Relaxed structures from a DFT study of Mo substituting for Sc at the Σ5 (210)[001] symmetric tilt grain boundary in L12 Al3Sc

They can include metastable forms and reference structures, such as a clean host or a free molecule. Learned potentials proposed many of the starting structures, and made any amorphous part.

A periodic cell (Al81MoSc26), relaxed in r2SCAN:
108
Lattice="12.2598 0 0 0 12.2598 0 0 0 12.2598" pbc="T T T"
Mo 0.001 0 0.001
Sc 4.092 0.001 0.001
Sc 8.169 0 0
Al 2.011 2.01 -0.001
Al 6.131 2.041 -0.001
Al 10.251 2.009 0
Sc 0.001 4.09 0
Sc 4.081 4.08 0
Sc 8.181 4.081 -0.001
Al 2.042 6.13 0.001
Al 6.131 6.13 0
Al 10.22 6.13 -0.001
Sc 0.001 8.171 0
Sc 4.081 8.18 0.001
Sc 8.181 8.181 0
Al 6.13 10.22 0.001
Al 2.011 10.252 0
Al 10.25 10.251 0.001
Al 2.012 -0.001 2.011
Al 6.131 0 2.041
Al 10.249 0.001 2.01
Al 0.001 2.009 2.01
Al 4.072 2.039 2.039
Al 8.19 2.039 2.039
Al 2.04 4.072 2.039
Al 6.131 4.091 2.042
Al 10.221 4.072 2.039
Al 0.001 6.13 2.041
Al 4.091 6.13 2.041
Al 8.17 6.13 2.041
Al 2.04 8.189 2.038
Al 6.131 8.17 2.042
Al 10.222 8.189 2.039
Al 4.073 10.221 2.039
Al 8.189 10.221 2.039
Al 0.002 10.251 2.011
Sc 0 0 4.091
Sc 4.081 0 4.081
Sc 8.181 0.001 4.081
Al 2.039 2.039 4.072
Al 6.131 2.04 4.092
Al 10.222 2.04 4.072
Sc 0 4.08 4.08
Sc 4.081 4.08 4.08
Sc 8.181 4.081 4.081
Al 2.04 6.13 4.09
Al 6.13 6.13 4.081
Al 10.221 6.131 4.091
Sc 0.001 8.181 4.08
Sc 4.081 8.179 4.08
Sc 8.18 8.181 4.081
Al 2.039 10.221 4.072
Al 6.13 10.22 4.091
Al 10.222 10.222 4.072
Al 2.042 0.001 6.13
Al 6.131 0.001 6.13
Al 10.22 0.001 6.13
Al 0.001 2.041 6.13
Al 4.092 2.04 6.13
Al 8.17 2.041 6.13
Al 2.041 4.09 6.13
Al 6.13 4.081 6.13
Al 10.22 4.091 6.13
Al 0.001 6.13 6.13
Al 4.083 6.131 6.131
Al 8.178 6.13 6.129
Al 2.042 8.17 6.13
Al 6.131 8.18 6.13
Al 10.221 8.171 6.13
Al 0.001 10.22 6.13
Al 4.092 10.22 6.13
Al 8.17 10.221 6.13
Sc 0.002 0.001 8.169
Sc 4.081 0.001 8.179
Sc 8.181 0.001 8.179
Al 2.039 2.039 8.189
Al 6.131 2.04 8.169
Al 10.222 2.04 8.188
Sc 0.001 4.08 8.18
Sc 4.081 4.08 8.179
Sc 8.181 4.082 8.18
Al 2.041 6.13 8.169
Al 6.131 6.131 8.179
Al 10.222 6.131 8.17
Sc 0.002 8.181 8.18
Sc 4.08 8.18 8.178
Sc 8.181 8.18 8.179
Al 2.04 10.221 8.188
Al 6.131 10.221 8.168
Al 10.222 10.222 8.188
Al 2.012 0 10.25
Al 6.13 0.001 10.219
Al 10.25 0.002 10.249
Al 0 2.01 10.249
Al 4.072 2.04 10.221
Al 8.189 2.04 10.221
Al 2.039 4.072 10.221
Al 6.131 4.091 10.218
Al 10.222 4.072 10.222
Al 0.001 6.131 10.219
Al 4.091 6.131 10.219
Al 8.17 6.131 10.219
Al 2.04 8.189 10.221
Al 6.13 8.17 10.218
Al 10.222 8.189 10.221
Al 4.072 10.221 10.221
Al 8.189 10.222 10.221
Al 0.001 10.252 10.25

A periodic cell (Al126MoSc41), relaxed in r2SCAN with the first 24 atoms held:
168
Lattice="12.2598 0 0 0 9.1379 0 0 0 26.415" pbc="T T T"
Al 2.043 1.541 0.216
Al 6.13 1.541 0.216
Al 10.217 1.541 0.216
Sc 0 8.482 0.871
Sc 4.087 8.482 0.871
Sc 8.173 8.482 0.871
Al 2.043 4.019 1.262
Al 6.13 4.019 1.262
Al 10.217 4.019 1.262
Al 0 2.273 1.929
Al 4.087 2.273 1.929
Al 8.173 2.273 1.929
Al 0 6.841 24.487
Al 4.087 6.841 24.487
Al 8.173 6.841 24.487
Al 2.043 8.588 25.153
Al 6.13 8.588 25.153
Al 10.217 8.588 25.153
Sc 0 3.913 25.544
Sc 4.087 3.913 25.544
Sc 8.173 3.913 25.544
Al 2.043 6.11 26.199
Al 6.13 6.11 26.199
Al 10.217 6.11 26.199
Al 2.048 6.932 2.251
Al 6.13 6.929 2.256
Al 10.216 6.931 2.251
Al 2.045 0.472 2.857
Al 6.13 0.467 2.861
Al 10.215 0.472 2.858
Sc 0 5.038 2.965
Sc 4.089 5.033 2.971
Sc 8.171 5.033 2.971
Al 0 7.808 3.818
Al 4.089 7.802 3.83
Al 8.17 7.802 3.83
Al 2.042 3.211 3.879
Al 6.128 3.213 3.888
Al 10.214 3.211 3.879
Sc -0.001 1.403 4.74
Sc 4.086 1.4 4.745
Sc 8.171 1.4 4.745
Al 2.046 5.941 4.805
Al 6.129 5.935 4.818
Al 10.213 5.94 4.805
Al 2.046 8.71 5.643
Al 6.128 8.699 5.648
Al 10.212 8.71 5.644
Al -0.001 4.134 5.692
Al 4.092 4.129 5.712
Al 8.164 4.129 5.712
Al 2.044 2.301 6.596
Al 6.129 2.311 6.609
Al 10.214 2.3 6.596
Sc 0 6.882 6.573
Sc 4.082 6.873 6.61
Sc 8.175 6.873 6.611
Al -0.001 0.486 7.464
Al 4.08 0.481 7.492
Al 8.179 0.481 7.492
Al 6.13 5.04 7.573
Al 2.038 5.053 7.554
Al 10.221 5.053 7.554
Sc -0.001 3.226 8.425
Al 2.024 7.812 8.375
Al 6.128 7.796 8.398
Al 10.233 7.811 8.374
Sc 4.066 3.206 8.476
Sc 8.192 3.206 8.477
Al 2.016 1.387 9.306
Al 6.13 1.388 9.322
Al 10.243 1.385 9.305
Al 12.259 5.985 9.35
Al 4.041 5.941 9.395
Al 8.216 5.941 9.394
Mo -0.001 8.758 9.963
Sc 4.078 8.694 10.216
Sc 8.178 8.694 10.217
Al 2.008 4.151 10.34
Al 10.25 4.151 10.339
Al 6.128 4.103 10.358
Al 6.127 6.782 10.947
Al 1.938 6.909 10.959
Al 10.317 6.909 10.959
Al 12.258 2.246 11.198
Al 4.036 2.272 11.279
Al 8.219 2.271 11.279
Al 1.895 0.428 11.861
Al 10.363 0.427 11.861
Al 6.128 0.561 11.926
Sc 4.032 5.205 12.313
Sc 8.227 5.207 12.311
Sc -0.001 5.242 12.366
Al 10.266 2.949 12.954
Al 1.986 2.951 12.955
Al 6.125 3.026 12.982
Al 6.13 7.609 13.416
Al 2.066 7.562 13.488
Al 10.196 7.562 13.489
Sc 4.04 0.669 14.034
Sc 8.22 0.668 14.034
Sc -0.001 0.623 14.119
Al 6.131 5.134 14.44
Al 2.044 5.063 14.482
Al 10.216 5.062 14.481
Al 0 6.834 15.148
Al 4.085 6.854 15.133
Al 8.174 6.856 15.134
Al 6.132 2.191 15.44
Al 2.041 2.22 15.456
Al 10.22 2.221 15.456
Al 6.133 8.673 16.048
Al 2.052 8.673 16.082
Al 10.212 8.673 16.083
Sc -0.001 4.103 16.199
Sc 4.103 4.103 16.183
Sc 8.158 4.105 16.185
Al 4.085 1.333 17.026
Al 8.175 1.334 17.026
Al 0 1.341 17.051
Al 2.049 5.931 17.092
Al 6.132 5.931 17.087
Al 10.212 5.932 17.091
Al 2.047 3.202 18.025
Al 6.13 3.199 18.014
Al 10.213 3.203 18.025
Sc 0 7.746 17.953
Sc 4.09 7.744 17.956
Sc 8.169 7.744 17.956
Al 2.044 0.447 18.861
Al 6.13 0.446 18.851
Al 10.215 0.447 18.862
Al -0.001 5.02 18.922
Al 4.087 5.019 18.915
Al 8.171 5.02 18.915
Sc 0 2.28 19.818
Sc 4.089 2.277 19.811
Sc 8.17 2.278 19.812
Al 2.043 6.845 19.812
Al 6.129 6.849 19.813
Al 10.216 6.846 19.813
Al 0 8.675 20.709
Al 4.088 8.674 20.709
Al 8.172 8.675 20.709
Al 2.043 4.11 20.769
Al 6.129 4.11 20.766
Al 10.215 4.11 20.769
Al 2.044 1.352 21.603
Al 6.13 1.351 21.602
Al 10.215 1.351 21.603
Sc -0.001 5.95 21.675
Sc 4.087 5.949 21.673
Sc 8.171 5.95 21.673
Al 2.042 7.764 22.533
Al 6.128 7.766 22.532
Al 10.214 7.766 22.533
Al -0.001 3.22 22.589
Al 4.087 3.22 22.587
Al 8.172 3.22 22.587
Sc 0 0.453 23.44
Sc 4.086 0.453 23.439
Sc 8.173 0.454 23.439
Al 2.041 5.024 23.555
Al 6.127 5.027 23.555
Al 10.213 5.024 23.555
Al 2.043 2.351 24.162
Al 6.13 2.352 24.161
Al 10.215 2.351 24.162

A periodic cell (Al126MoSc41), relaxed in r2SCAN with the first 24 atoms held:
168
Lattice="12.2598 0 0 0 9.1379 0 0 0 26.415" pbc="T T T"
Al 2.043 1.541 0.216
Al 6.13 1.541 0.216
Al 10.217 1.541 0.216
Sc 0 8.482 0.871
Sc 4.087 8.482 0.871
Sc 8.173 8.482 0.871
Al 2.043 4.019 1.262
Al 6.13 4.019 1.262
Al 10.217 4.019 1.262
Al 0 2.273 1.929
Al 4.087 2.273 1.929
Al 8.173 2.273 1.929
Al 0 6.841 24.487
Al 4.087 6.841 24.487
Al 8.173 6.841 24.487
Al 2.043 8.588 25.153
Al 6.13 8.588 25.153
Al 10.217 8.588 25.153
Sc 0 3.913 25.544
Sc 4.087 3.913 25.544
Sc 8.173 3.913 25.544
Al 2.043 6.11 26.199
Al 6.13 6.11 26.199
Al 10.217 6.11 26.199
Al 2.047 6.907 2.264
Al 6.132 6.906 2.267
Al 10.217 6.906 2.263
Al 2.046 0.444 2.868
Al 6.13 0.443 2.872
Al 10.215 0.444 2.87
Sc 0.001 5.008 2.987
Sc 4.088 5.008 2.996
Sc 8.173 5.008 2.996
Al -0.001 7.769 3.841
Al 4.085 7.773 3.847
Al 8.175 7.772 3.847
Al 2.043 3.173 3.887
Al 6.128 3.174 3.891
Al 10.215 3.174 3.888
Sc -0.001 1.353 4.753
Sc 4.089 1.356 4.764
Sc 8.169 1.355 4.764
Al 2.042 5.901 4.829
Al 6.13 5.901 4.838
Al 10.218 5.901 4.828
Al -0.001 4.071 5.709
Al 4.089 4.079 5.727
Al 8.168 4.078 5.727
Al 2.041 8.649 5.678
Al 10.217 8.65 5.678
Al 6.128 8.653 5.682
Al 2.041 2.24 6.608
Al 6.13 2.244 6.627
Al 10.217 2.24 6.609
Sc -0.001 6.808 6.631
Sc 4.083 6.82 6.639
Sc 8.175 6.82 6.638
Al -0.001 0.404 7.517
Al 4.088 0.41 7.548
Al 8.172 0.411 7.548
Al 2.045 4.975 7.559
Al 6.13 4.991 7.599
Al 10.215 4.975 7.558
Sc -0.001 3.134 8.453
Sc 4.079 3.143 8.478
Sc 8.179 3.144 8.478
Al 2.033 7.705 8.47
Al 6.129 7.745 8.451
Al 10.225 7.706 8.469
Al 2.045 1.304 9.323
Al 6.13 1.32 9.347
Al 10.212 1.304 9.322
Al -0.001 5.851 9.379
Al 4.045 5.87 9.424
Al 8.211 5.87 9.425
Al 2.043 4.022 10.322
Al 10.213 4.021 10.323
Al 6.128 4.059 10.346
Sc 4.054 8.605 10.336
Sc 8.202 8.604 10.334
Sc 12.258 8.642 10.274
Al 6.127 6.706 10.971
Al 1.908 6.647 11.139
Al 10.345 6.647 11.135
Al 12.258 2.242 11.228
Al 4.069 2.287 11.292
Al 8.188 2.286 11.291
Al 2.028 0.631 11.946
Al 6.13 0.607 11.945
Al 10.231 0.63 11.945
Mo 12.257 4.778 11.861
Sc 4.084 5.142 12.313
Sc 8.174 5.144 12.314
Al 1.94 3.08 13.012
Al 6.128 3.059 13.005
Al 10.314 3.079 13.011
Al 6.129 7.678 13.393
Al 2.132 7.822 13.495
Al 10.133 7.821 13.495
Sc 4.112 0.798 14.085
Sc 8.149 0.796 14.087
Sc 12.258 0.773 14.083
Al 1.851 5.346 14.203
Al 10.411 5.345 14.203
Al 6.129 5.219 14.413
Al 4.084 6.954 15.098
Al 8.175 6.955 15.097
Al 0.001 7.067 15.13
Al 2.026 2.271 15.466
Al 6.132 2.307 15.474
Al 10.236 2.272 15.466
Sc 0.001 4.202 16.08
Sc 4.032 4.201 16.059
Sc 8.23 4.202 16.059
Al 2.05 8.794 16.102
Al 6.132 8.756 16.06
Al 10.214 8.795 16.102
Al 0.001 1.426 17.044
Al 4.083 1.433 17.028
Al 8.178 1.435 17.029
Al 2.019 6.026 17.002
Al 6.132 5.998 17.045
Al 10.244 6.028 17.002
Sc 4.083 7.818 17.93
Sc 8.176 7.819 17.93
Al 2.037 3.3 17.976
Al 6.131 3.302 17.981
Al 10.225 3.302 17.977
Sc 0.001 7.838 17.974
Al 2.047 0.526 18.85
Al 6.131 0.523 18.831
Al 10.214 0.526 18.85
Al 0 5.095 18.865
Al 4.079 5.082 18.858
Al 8.181 5.083 18.858
Sc 4.086 2.347 19.794
Sc 8.173 2.349 19.794
Sc 0 2.352 19.8
Al 2.047 6.9 19.784
Al 6.13 6.9 19.778
Al 10.212 6.9 19.783
Al 2.044 4.168 20.742
Al 6.13 4.167 20.732
Al 10.214 4.169 20.741
Al 0.001 8.733 20.706
Al 4.088 8.728 20.694
Al 8.173 8.729 20.694
Al 2.045 1.404 21.595
Al 6.13 1.399 21.59
Al 10.215 1.405 21.594
Sc 0 5.995 21.647
Sc 4.089 5.99 21.645
Sc 8.17 5.991 21.646
Al 2.044 7.799 22.521
Al 6.129 7.799 22.521
Al 10.213 7.801 22.52
Al 0 3.26 22.578
Al 4.087 3.256 22.574
Al 8.173 3.257 22.574
Sc 0 0.481 23.439
Sc 4.088 0.478 23.439
Sc 8.173 0.479 23.438
Al 2.042 5.052 23.543
Al 6.127 5.051 23.541
Al 10.213 5.052 23.543
Al 2.043 2.377 24.156
Al 6.13 2.377 24.154
Al 10.216 2.378 24.156

A slab (Al126MoSc41), relaxed in r2SCAN with the first 24 atoms held:
168
Lattice="12.2598 0 0 0 9.1379 0 0 0 38.92" pbc="T T F"
Al 0.001 6.84 17.536
Al 4.088 6.84 17.536
Al 8.174 6.84 17.536
Al 2.044 8.568 18.208
Al 6.131 8.568 18.208
Al 10.217 8.568 18.208
Sc 0.001 3.914 18.576
Sc 4.088 3.914 18.576
Sc 8.174 3.914 18.576
Al 2.044 6.105 19.265
Al 6.131 6.105 19.265
Al 10.217 6.105 19.265
Al 2.044 1.536 19.653
Al 6.131 1.536 19.653
Al 10.217 1.536 19.653
Sc 0.001 8.483 20.342
Sc 4.088 8.483 20.342
Sc 8.174 8.483 20.342
Al 2.044 3.999 20.71
Al 6.131 3.999 20.71
Al 10.217 3.999 20.71
Al 0.001 2.271 21.382
Al 4.088 2.271 21.382
Al 8.174 2.271 21.382
Al 2.038 7.721 6.49
Al 6.125 7.721 6.49
Al 10.211 7.721 6.49
Sc 4.083 0.466 7.27
Sc 8.169 0.466 7.27
Sc 12.256 0.466 7.27
Al 2.038 5.135 7.479
Al 6.124 5.135 7.478
Al 10.211 5.135 7.479
Al 4.083 6.813 8.111
Al 8.169 6.813 8.111
Al 12.256 6.813 8.111
Al 2.041 2.311 8.267
Al 6.128 2.311 8.267
Al 10.215 2.311 8.267
Al 2.04 8.659 9.118
Al 6.127 8.659 9.117
Al 10.213 8.659 9.118
Sc 4.083 4.131 9.238
Sc 8.17 4.131 9.238
Sc 12.256 4.131 9.238
Al 4.084 1.379 10.036
Al 8.17 1.379 10.036
Al 12.257 1.379 10.036
Al 2.04 5.967 10.126
Al 6.126 5.967 10.126
Al 10.213 5.967 10.126
Al 2.041 3.199 11.013
Al 6.127 3.199 11.013
Al 10.214 3.199 11.014
Sc 4.083 7.789 11.016
Sc 8.17 7.789 11.016
Sc 12.257 7.789 11.017
Al 2.041 0.477 11.905
Al 6.128 0.477 11.905
Al 10.214 0.477 11.905
Al 4.083 5.047 11.951
Al 8.17 5.047 11.951
Al 12.257 5.047 11.951
Sc 4.084 2.299 12.837
Sc 8.171 2.299 12.837
Sc 12.257 2.299 12.838
Al 2.041 6.866 12.858
Al 6.128 6.866 12.858
Al 10.214 6.866 12.858
Al 2.042 4.128 13.799
Al 6.128 4.128 13.798
Al 10.215 4.128 13.799
Al 4.084 8.695 13.764
Al 8.171 8.695 13.764
Al 12.257 8.695 13.765
Al 2.041 1.369 14.644
Al 6.127 1.37 14.643
Al 10.213 1.369 14.644
Sc 4.085 5.964 14.72
Sc 8.171 5.964 14.72
Sc 12.258 5.964 14.721
Al -0.001 3.232 15.618
Al 4.086 3.231 15.618
Al 8.172 3.232 15.618
Al 2.041 7.78 15.586
Al 6.127 7.781 15.586
Al 10.214 7.78 15.586
Sc 0 0.466 16.506
Sc 4.087 0.466 16.505
Sc 8.173 0.466 16.505
Al 2.043 5.036 16.596
Al 6.129 5.036 16.596
Al 10.215 5.036 16.596
Al 2.044 2.369 17.191
Al 6.13 2.368 17.191
Al 10.216 2.369 17.192
Al 2.046 6.943 21.726
Al 6.13 6.941 21.729
Al 10.215 6.943 21.725
Al 2.043 0.474 22.322
Al 6.13 0.469 22.324
Al 10.216 0.474 22.322
Sc 0 5.042 22.407
Sc 4.087 5.038 22.412
Sc 8.174 5.038 22.413
Al 2.042 3.216 23.329
Al 6.128 3.218 23.337
Al 10.214 3.215 23.329
Al 0 7.807 23.294
Al 4.089 7.803 23.304
Al 8.171 7.803 23.304
Sc -0.001 1.403 24.197
Sc 4.088 1.399 24.204
Sc 8.17 1.399 24.204
Al 2.043 5.945 24.271
Al 6.129 5.941 24.28
Al 10.215 5.945 24.271
Al -0.001 4.14 25.14
Al 2.043 8.71 25.123
Al 6.129 8.696 25.127
Al 10.215 8.71 25.124
Al 4.093 4.135 25.158
Al 8.164 4.135 25.157
Al 2.041 2.299 26.052
Al 6.129 2.309 26.067
Al 10.217 2.299 26.052
Sc -0.001 6.881 26.06
Sc 4.077 6.876 26.09
Sc 8.179 6.875 26.09
Al 12.258 0.486 26.946
Al 4.074 0.481 26.968
Al 8.183 0.481 26.969
Al 2.039 5.063 27.01
Al 6.129 5.053 27.023
Al 10.219 5.064 27.01
Sc 4.069 3.224 27.91
Sc 8.186 3.223 27.909
Sc -0.001 3.252 27.865
Al 2.011 7.795 27.904
Al 6.128 7.77 27.917
Al 10.244 7.795 27.905
Al 2.014 1.395 28.769
Al 6.128 1.392 28.787
Al 10.244 1.393 28.766
Al 4.054 5.957 28.88
Al 8.203 5.957 28.88
Al 12.256 6.026 28.881
Mo 0.001 8.788 29.486
Sc 4.064 8.691 29.689
Sc 8.194 8.692 29.689
Al 2.012 4.111 29.775
Al 6.128 4.083 29.808
Al 10.244 4.109 29.776
Al 6.129 6.86 30.65
Al 12.257 2.231 30.675
Al 1.939 6.972 30.658
Al 10.315 6.969 30.66
Al 4.055 2.222 30.805
Al 8.199 2.221 30.806
Al 1.905 0.49 31.367
Al 10.352 0.489 31.367
Al 6.128 0.572 31.415
Sc 4.004 5.038 31.628
Sc 8.249 5.037 31.63
Sc 12.255 5.004 31.649
Al 1.981 3.071 32.387
Al 10.269 3.067 32.387
Al 6.125 3.166 32.416

A slab (Al126MoSc41), relaxed in r2SCAN with the first 24 atoms held:
168
Lattice="12.2598 0 0 0 9.1379 0 0 0 38.92" pbc="T T F"
Al 0.001 6.84 17.536
Al 4.088 6.84 17.536
Al 8.174 6.84 17.536
Al 2.044 8.568 18.208
Al 6.131 8.568 18.208
Al 10.217 8.568 18.208
Sc 0.001 3.914 18.576
Sc 4.088 3.914 18.576
Sc 8.174 3.914 18.576
Al 2.044 6.105 19.265
Al 6.131 6.105 19.265
Al 10.217 6.105 19.265
Al 2.044 1.536 19.653
Al 6.131 1.536 19.653
Al 10.217 1.536 19.653
Sc 0.001 8.483 20.342
Sc 4.088 8.483 20.342
Sc 8.174 8.483 20.342
Al 2.044 3.999 20.71
Al 6.131 3.999 20.71
Al 10.217 3.999 20.71
Al 0.001 2.271 21.382
Al 4.088 2.271 21.382
Al 8.174 2.271 21.382
Al 2.038 7.722 6.491
Al 6.125 7.722 6.491
Al 10.211 7.722 6.491
Sc 4.083 0.466 7.272
Sc 8.169 0.466 7.272
Sc 12.256 0.466 7.272
Al 2.037 5.135 7.479
Al 6.124 5.135 7.479
Al 10.211 5.135 7.479
Al 4.082 6.813 8.111
Al 8.169 6.813 8.111
Al 12.256 6.813 8.111
Al 2.041 2.311 8.267
Al 6.128 2.311 8.267
Al 10.214 2.311 8.267
Al 2.04 8.66 9.119
Al 6.126 8.659 9.119
Al 10.213 8.659 9.119
Sc 4.083 4.131 9.238
Sc 8.169 4.131 9.238
Sc 12.256 4.132 9.238
Al 4.083 1.38 10.037
Al 8.17 1.38 10.037
Al 12.257 1.38 10.036
Al 2.039 5.967 10.127
Al 6.126 5.967 10.127
Al 10.213 5.967 10.127
Al 2.04 3.2 11.014
Al 6.127 3.2 11.014
Al 10.214 3.2 11.014
Sc 4.083 7.79 11.018
Sc 8.17 7.79 11.018
Sc 12.256 7.79 11.018
Al 2.041 0.478 11.905
Al 6.127 0.478 11.905
Al 10.214 0.478 11.905
Al 4.083 5.048 11.951
Al 8.17 5.048 11.951
Al 12.256 5.048 11.952
Sc 4.084 2.301 12.838
Sc 8.171 2.3 12.838
Sc 12.257 2.3 12.838
Al 2.041 6.867 12.859
Al 6.128 6.867 12.858
Al 10.214 6.867 12.859
Al 2.041 4.13 13.799
Al 6.128 4.13 13.799
Al 10.214 4.13 13.799
Al 4.084 8.697 13.765
Al 8.17 8.697 13.765
Al 12.257 8.697 13.765
Al 2.04 1.371 14.644
Al 6.127 1.371 14.644
Al 10.214 1.371 14.644
Sc 4.085 5.965 14.72
Sc 8.171 5.965 14.721
Sc 12.258 5.965 14.721
Al -0.001 3.232 15.618
Al 4.086 3.233 15.618
Al 8.172 3.233 15.618
Al 2.041 7.782 15.586
Al 6.127 7.782 15.586
Al 10.214 7.782 15.586
Sc 0 0.467 16.506
Sc 4.086 0.468 16.507
Sc 8.173 0.468 16.507
Al 2.043 5.037 16.596
Al 6.129 5.037 16.596
Al 10.216 5.037 16.596
Al 2.043 2.37 17.192
Al 6.13 2.37 17.192
Al 10.217 2.37 17.192
Al 2.047 6.943 21.723
Al 6.13 6.942 21.727
Al 10.213 6.943 21.723
Al 2.046 0.47 22.32
Al 6.129 0.471 22.327
Al 10.212 0.47 22.321
Sc 0 5.043 22.4
Sc 4.09 5.038 22.413
Sc 8.17 5.039 22.412
Al 2.044 3.211 23.325
Al 6.127 3.212 23.335
Al 10.211 3.211 23.325
Al -0.001 7.806 23.292
Al 4.089 7.805 23.302
Al 8.17 7.805 23.303
Sc 4.089 1.394 24.211
Sc 8.166 1.394 24.212
Sc 12.258 1.395 24.193
Al 2.046 5.944 24.264
Al 6.128 5.944 24.278
Al 10.209 5.945 24.264
Al 12.257 4.13 25.123
Al 2.044 8.698 25.125
Al 6.128 8.701 25.137
Al 10.212 8.698 25.124
Al 4.09 4.131 25.154
Al 8.165 4.131 25.153
Al 2.047 2.294 26.047
Al 10.209 2.295 26.046
Al 6.127 2.296 26.08
Sc 4.094 6.88 26.083
Sc 8.161 6.88 26.083
Sc 12.257 6.869 26.063
Al 12.257 0.477 26.949
Al 4.094 0.475 27.003
Al 8.16 0.475 27.003
Al 2.052 5.048 26.969
Al 10.203 5.048 26.968
Al 6.127 5.055 27.03
Sc 12.256 3.226 27.847
Sc 4.081 3.225 27.905
Sc 8.172 3.225 27.902
Al 2.041 7.76 27.912
Al 10.214 7.761 27.911
Al 6.127 7.779 27.951
Al 2.044 1.385 28.79
Al 6.127 1.397 28.843
Al 10.209 1.385 28.789
Al 12.257 5.96 28.776
Al 4.079 5.952 28.883
Al 8.174 5.952 28.883
Al 2.045 4.11 29.681
Al 10.206 4.11 29.681
Sc 12.257 8.701 29.66
Al 6.126 4.099 29.794
Sc 4.039 8.67 29.763
Sc 8.215 8.671 29.76
Al 12.255 2.252 30.63
Al 6.128 6.855 30.674
Al 1.89 6.825 30.759
Al 10.364 6.825 30.759
Al 4.048 2.257 30.858
Al 8.203 2.258 30.854
Mo 12.255 4.858 31.112
Al 1.988 0.605 31.461
Al 6.127 0.583 31.477
Al 10.264 0.604 31.46
Sc 4.045 5.046 31.616
Sc 8.207 5.049 31.616
Al 1.815 3.284 32.303
Al 10.429 3.281 32.301
Al 6.126 3.209 32.409
